Relaxed structures from a DFT study of SiH2F2 adsorbed on Ir(211)

They can include metastable forms and reference structures, such as a clean host or a free molecule. Learned potentials proposed many of the starting structures, and made any amorphous part.

A slab (F2H2Ir72Si), relaxed in rev-vdW-DF2 with the first 36 atoms held:
77
Lattice="10.5678 0 0 -2.1136 10.3543 0 0 0 25" pbc="T T F"
Ir 9.511 0.863 6
Ir 7.397 2.589 6
Ir 5.284 4.314 6
Ir 3.17 6.04 6
Ir 1.057 7.766 6
Ir -1.057 9.492 6
Ir 3.523 0 6.788
Ir 1.409 1.726 6.788
Ir -0.705 3.451 6.788
Ir 7.75 5.177 6.788
Ir 5.636 6.903 6.788
Ir 3.523 8.629 6.788
Ir 5.988 0.863 7.575
Ir 3.875 2.589 7.575
Ir 1.761 4.314 7.575
Ir -0.352 6.04 7.575
Ir 8.102 7.766 7.575
Ir 5.988 9.492 7.575
Ir 0 0 8.363
Ir 8.454 1.726 8.363
Ir 6.341 3.451 8.363
Ir 4.227 5.177 8.363
Ir 2.114 6.903 8.363
Ir 0 8.629 8.363
Ir 2.466 0.863 9.151
Ir 0.352 2.589 9.151
Ir 8.806 4.314 9.151
Ir 6.693 6.04 9.151
Ir 4.579 7.766 9.151
Ir 2.466 9.492 9.151
Ir 7.045 0 9.938
Ir 4.932 1.726 9.938
Ir 2.818 3.451 9.938
Ir 0.705 5.177 9.938
Ir -1.409 6.903 9.938
Ir 7.045 8.629 9.938
Ir 9.498 0.849 10.723
Ir 7.385 2.568 10.712
Ir 5.268 4.298 10.717
Ir 3.158 6.028 10.721
Ir 1.045 7.744 10.719
Ir -1.075 9.475 10.719
Ir 1.392 1.706 11.448
Ir 1.392 10.327 11.449
Ir 9.841 3.427 11.454
Ir 7.725 5.157 11.456
Ir 5.606 6.89 11.481
Ir 3.508 8.604 11.463
Ir 6.01 0.851 12.259
Ir 3.874 2.598 12.25
Ir 1.766 4.315 12.257
Ir -0.347 6.055 12.264
Ir 8.093 7.775 12.258
Ir 5.998 9.48 12.281
Ir 0.006 0 13.134
Ir 6.346 3.448 13.137
Ir 4.243 5.143 13.115
Ir -0.002 8.645 13.139
Ir 8.459 1.722 13.152
Ir 2.081 6.898 13.177
Ir 2.456 0.857 13.771
Ir 0.34 2.569 13.772
Ir 8.795 4.298 13.775
Ir 6.711 5.996 13.774
Ir 2.429 9.511 13.769
Ir 4.528 7.723 13.938
Ir 6.953 0.014 14.518
Ir 4.875 1.672 14.494
Ir 2.753 3.372 14.505
Ir 0.632 5.08 14.504
Ir 9.135 6.817 14.503
Ir 7.064 8.565 14.585
H 3.116 7.068 14.707
H 7.75 8.943 15.994
Si 5.442 7.868 16.1
F 5.625 6.535 16.973
F 4.804 8.88 17.178

A slab (F2H2Ir72Si), relaxed in rev-vdW-DF2 with the first 36 atoms held:
77
Lattice="10.5678 0 0 -2.1136 10.3543 0 0 0 25" pbc="T T F"
Ir 9.511 0.863 6
Ir 7.397 2.589 6
Ir 5.284 4.314 6
Ir 3.17 6.04 6
Ir 1.057 7.766 6
Ir -1.057 9.492 6
Ir 3.523 0 6.788
Ir 1.409 1.726 6.788
Ir -0.705 3.451 6.788
Ir 7.75 5.177 6.788
Ir 5.636 6.903 6.788
Ir 3.523 8.629 6.788
Ir 5.988 0.863 7.575
Ir 3.875 2.589 7.575
Ir 1.761 4.314 7.575
Ir -0.352 6.04 7.575
Ir 8.102 7.766 7.575
Ir 5.988 9.492 7.575
Ir 0 0 8.363
Ir 8.454 1.726 8.363
Ir 6.341 3.451 8.363
Ir 4.227 5.177 8.363
Ir 2.114 6.903 8.363
Ir 0 8.629 8.363
Ir 2.466 0.863 9.151
Ir 0.352 2.589 9.151
Ir 8.806 4.314 9.151
Ir 6.693 6.04 9.151
Ir 4.579 7.766 9.151
Ir 2.466 9.492 9.151
Ir 7.045 0 9.938
Ir 4.932 1.726 9.938
Ir 2.818 3.451 9.938
Ir 0.705 5.177 9.938
Ir -1.409 6.903 9.938
Ir 7.045 8.629 9.938
Ir 9.495 0.845 10.717
Ir 7.382 2.571 10.718
Ir 5.269 4.296 10.719
Ir 3.155 6.022 10.719
Ir 1.043 7.747 10.718
Ir -1.071 9.472 10.717
Ir 1.386 1.697 11.456
Ir 9.841 3.424 11.454
Ir 7.728 5.151 11.454
Ir 5.614 6.875 11.454
Ir 3.501 8.602 11.454
Ir 1.387 10.327 11.454
Ir 5.993 0.868 12.253
Ir 3.878 2.594 12.254
Ir 1.766 4.319 12.254
Ir -0.348 6.046 12.253
Ir 8.102 7.773 12.258
Ir 5.995 9.493 12.258
Ir 8.452 1.723 13.149
Ir 6.34 3.451 13.149
Ir 4.226 5.176 13.15
Ir 2.113 6.902 13.149
Ir -0.002 8.626 13.149
Ir 8.453 10.353 13.141
Ir 2.456 0.849 13.78
Ir 0.34 2.576 13.78
Ir 8.795 4.298 13.776
Ir 6.682 6.026 13.777
Ir 4.568 7.752 13.777
Ir 2.452 9.477 13.776
Ir 4.872 1.651 14.498
Ir 2.759 3.379 14.499
Ir 0.644 5.104 14.498
Ir 9.103 6.822 14.496
Ir 6.992 8.564 14.506
Ir 4.864 10.283 14.496
H 1.639 0.005 16.53
H -0.302 1.599 16.551
F 7.788 9.523 17.076
Si 0.357 0.415 17.155
F 0.608 0.702 18.706

A slab (F2H2Ir72Si), relaxed in rev-vdW-DF2 with the first 36 atoms held:
77
Lattice="10.5678 0 0 -2.1136 10.3543 0 0 0 25" pbc="T T F"
Ir 9.511 0.863 6
Ir 7.397 2.589 6
Ir 5.284 4.314 6
Ir 3.17 6.04 6
Ir 1.057 7.766 6
Ir -1.057 9.492 6
Ir 3.523 0 6.788
Ir 1.409 1.726 6.788
Ir -0.705 3.451 6.788
Ir 7.75 5.177 6.788
Ir 5.636 6.903 6.788
Ir 3.523 8.629 6.788
Ir 5.988 0.863 7.575
Ir 3.875 2.589 7.575
Ir 1.761 4.314 7.575
Ir -0.352 6.04 7.575
Ir 8.102 7.766 7.575
Ir 5.988 9.492 7.575
Ir 0 0 8.363
Ir 8.454 1.726 8.363
Ir 6.341 3.451 8.363
Ir 4.227 5.177 8.363
Ir 2.114 6.903 8.363
Ir 0 8.629 8.363
Ir 2.466 0.863 9.151
Ir 0.352 2.589 9.151
Ir 8.806 4.314 9.151
Ir 6.693 6.04 9.151
Ir 4.579 7.766 9.151
Ir 2.466 9.492 9.151
Ir 7.045 0 9.938
Ir 4.932 1.726 9.938
Ir 2.818 3.451 9.938
Ir 0.705 5.177 9.938
Ir -1.409 6.903 9.938
Ir 7.045 8.629 9.938
Ir 9.499 0.846 10.715
Ir 7.381 2.571 10.716
Ir 5.274 4.303 10.714
Ir 3.158 6.022 10.715
Ir 1.041 7.75 10.715
Ir -1.067 9.48 10.722
Ir 1.396 1.692 11.471
Ir 9.846 3.424 11.451
Ir 7.727 5.151 11.451
Ir 5.615 6.874 11.452
Ir 3.502 8.604 11.452
Ir 1.375 10.339 11.478
Ir 1.77 4.31 12.247
Ir -0.353 6.049 12.25
Ir 5.98 0.872 12.258
Ir 3.872 2.583 12.261
Ir 8.106 7.766 12.258
Ir 6.005 9.498 12.255
Ir 8.452 1.736 13.142
Ir 2.121 6.902 13.147
Ir 0.015 8.594 13.109
Ir 6.336 3.446 13.153
Ir 4.225 5.166 13.154
Ir 8.424 10.345 13.157
Ir 0.324 2.611 13.772
Ir 8.795 4.3 13.773
Ir 6.676 6.014 13.772
Ir 4.567 7.749 13.771
Ir 2.475 9.461 13.774
Ir 2.468 0.829 14.014
Ir 4.946 1.664 14.506
Ir 2.739 3.445 14.503
Ir 0.646 5.125 14.495
Ir 9.091 6.82 14.502
Ir 6.97 8.528 14.509
Ir 4.899 10.273 14.495
H 0.937 0.199 14.646
Si 2.722 0.528 16.319
H 0.622 9.482 16.818
F 4.128 1.183 16.883
F 1.599 1.296 17.179

A slab (F2H2Ir72Si), relaxed in rev-vdW-DF2 with the first 36 atoms held:
77
Lattice="10.5678 0 0 -2.1136 10.3543 0 0 0 25" pbc="T T F"
Ir 9.511 0.863 6
Ir 7.397 2.589 6
Ir 5.284 4.314 6
Ir 3.17 6.04 6
Ir 1.057 7.766 6
Ir -1.057 9.492 6
Ir 3.523 0 6.788
Ir 1.409 1.726 6.788
Ir -0.705 3.451 6.788
Ir 7.75 5.177 6.788
Ir 5.636 6.903 6.788
Ir 3.523 8.629 6.788
Ir 5.988 0.863 7.575
Ir 3.875 2.589 7.575
Ir 1.761 4.314 7.575
Ir -0.352 6.04 7.575
Ir 8.102 7.766 7.575
Ir 5.988 9.492 7.575
Ir 0 0 8.363
Ir 8.454 1.726 8.363
Ir 6.341 3.451 8.363
Ir 4.227 5.177 8.363
Ir 2.114 6.903 8.363
Ir 0 8.629 8.363
Ir 2.466 0.863 9.151
Ir 0.352 2.589 9.151
Ir 8.806 4.314 9.151
Ir 6.693 6.04 9.151
Ir 4.579 7.766 9.151
Ir 2.466 9.492 9.151
Ir 7.045 0 9.938
Ir 4.932 1.726 9.938
Ir 2.818 3.451 9.938
Ir 0.705 5.177 9.938
Ir -1.409 6.903 9.938
Ir 7.045 8.629 9.938
Ir 9.504 0.85 10.719
Ir 7.384 2.57 10.713
Ir 5.274 4.305 10.713
Ir 3.163 6.028 10.713
Ir 1.042 7.749 10.713
Ir -1.067 9.482 10.719
Ir 5.615 6.877 11.449
Ir 1.385 1.696 11.509
Ir 9.848 3.421 11.466
Ir 7.731 5.148 11.456
Ir 3.498 8.605 11.456
Ir 1.382 10.333 11.467
Ir 5.989 0.865 12.245
Ir -0.35 6.041 12.245
Ir 3.857 2.579 12.251
Ir 1.756 4.295 12.251
Ir 8.101 7.774 12.255
Ir 5.997 9.492 12.255
Ir 8.429 1.722 13.106
Ir 0.002 8.603 13.106
Ir 8.429 10.323 13.079
Ir 6.329 3.454 13.154
Ir 4.218 5.166 13.158
Ir 2.118 6.892 13.154
Ir 8.779 4.319 13.773
Ir 6.676 6.02 13.769
Ir 4.564 7.745 13.769
Ir 2.476 9.466 13.773
Ir 2.499 0.79 14.008
Ir 0.275 2.607 14.008
Ir 4.96 1.675 14.501
Ir 2.819 3.453 14.499
Ir 0.649 5.195 14.501
Ir 9.088 6.84 14.499
Ir 6.968 8.534 14.512
Ir 4.884 10.272 14.499
H 9.966 2.637 15.363
H 0.587 10.29 15.362
Si 1.075 1.316 15.767
F 0.16 0.196 16.462
F 1.678 2.053 17.062

A slab (F2H2Ir72Si), relaxed in rev-vdW-DF2 with the first 36 atoms held:
77
Lattice="10.5678 0 0 -2.1136 10.3543 0 0 0 25" pbc="T T F"
Ir 9.511 0.863 6
Ir 7.397 2.589 6
Ir 5.284 4.314 6
Ir 3.17 6.04 6
Ir 1.057 7.766 6
Ir -1.057 9.492 6
Ir 3.523 0 6.788
Ir 1.409 1.726 6.788
Ir -0.705 3.451 6.788
Ir 7.75 5.177 6.788
Ir 5.636 6.903 6.788
Ir 3.523 8.629 6.788
Ir 5.988 0.863 7.575
Ir 3.875 2.589 7.575
Ir 1.761 4.314 7.575
Ir -0.352 6.04 7.575
Ir 8.102 7.766 7.575
Ir 5.988 9.492 7.575
Ir 0 0 8.363
Ir 8.454 1.726 8.363
Ir 6.341 3.451 8.363
Ir 4.227 5.177 8.363
Ir 2.114 6.903 8.363
Ir 0 8.629 8.363
Ir 2.466 0.863 9.151
Ir 0.352 2.589 9.151
Ir 8.806 4.314 9.151
Ir 6.693 6.04 9.151
Ir 4.579 7.766 9.151
Ir 2.466 9.492 9.151
Ir 7.045 0 9.938
Ir 4.932 1.726 9.938
Ir 2.818 3.451 9.938
Ir 0.705 5.177 9.938
Ir -1.409 6.903 9.938
Ir 7.045 8.629 9.938
Ir 9.492 0.847 10.719
Ir 7.389 2.574 10.721
Ir 5.271 4.296 10.716
Ir 3.152 6.023 10.712
Ir 1.046 7.75 10.723
Ir -1.07 9.471 10.719
Ir 1.386 1.704 11.449
Ir 1.393 10.334 11.448
Ir 9.841 3.432 11.463
Ir 7.743 5.145 11.481
Ir 5.621 6.875 11.456
Ir 3.503 8.602 11.454
Ir 5.988 0.868 12.258
Ir 3.884 2.59 12.25
Ir 1.746 4.333 12.258
Ir -0.366 6.047 12.282
Ir 8.112 7.759 12.258
Ir 6.002 9.5 12.264
Ir 0.016 0.002 13.139
Ir 6.304 3.46 13.115
Ir 4.222 5.182 13.137
Ir -0.001 8.634 13.135
Ir 8.455 1.692 13.176
Ir 2.108 6.906 13.152
Ir 2.461 0.852 13.77
Ir 0.379 2.557 13.769
Ir 6.647 6.049 13.774
Ir 4.566 7.751 13.775
Ir 2.449 9.475 13.772
Ir 8.776 4.256 13.938
Ir 4.867 1.646 14.505
Ir 2.777 3.384 14.494
Ir 0.737 5.09 14.518
Ir 6.965 8.588 14.503
Ir 4.851 10.264 14.505
Ir 9.092 6.91 14.586
H 8.414 2.741 14.706
H -1.238 7.652 15.997
Si 8.739 5.179 16.099
F 7.398 5.09 16.973
F -0.709 4.746 17.174
